Relaxed surfaces of Ba2O3 (C2/m)

Miller indices refer to the conventional cell with roughly a = 7.3 Å, b = 3.8 Å, c = 7.3 Å, beta = 116.1°. A slab's termination, or an adsorbate's site, needn't be the most stable one. Unless it was free, the lattice is the bulk crystal's, which may come from another functional.

A (10-1) slab (10 Ba and 15 O atoms), relaxed in r2SCAN+rVV10:
25
Lattice="3.8403 0 0 0 7.5788 0 0 0 29.798" pbc="T T F"
O 0 3.824 7.785
Ba 1.92 1.86 8.525
Ba 1.92 5.623 8.782
O 0 7.546 8.891
O 0 3.721 9.264
O 1.92 1.915 11.029
O 1.92 5.606 11.629
Ba 0 7.546 11.588
Ba 0 3.734 11.866
O 1.92 1.844 12.487
O 0 7.466 14.166
Ba 1.92 5.558 14.777
O 0 3.651 14.899
Ba 1.92 1.744 15.021
O 0 7.414 15.632
O 1.92 5.458 17.311
Ba 0 3.568 17.932
O 1.92 1.696 18.169
Ba 0 7.334 18.21
O 1.92 5.387 18.769
O 0 3.581 20.534
O 0 7.334 20.907
Ba 1.92 1.679 21.016
Ba 1.92 5.441 21.273
O 0 3.478 22.013
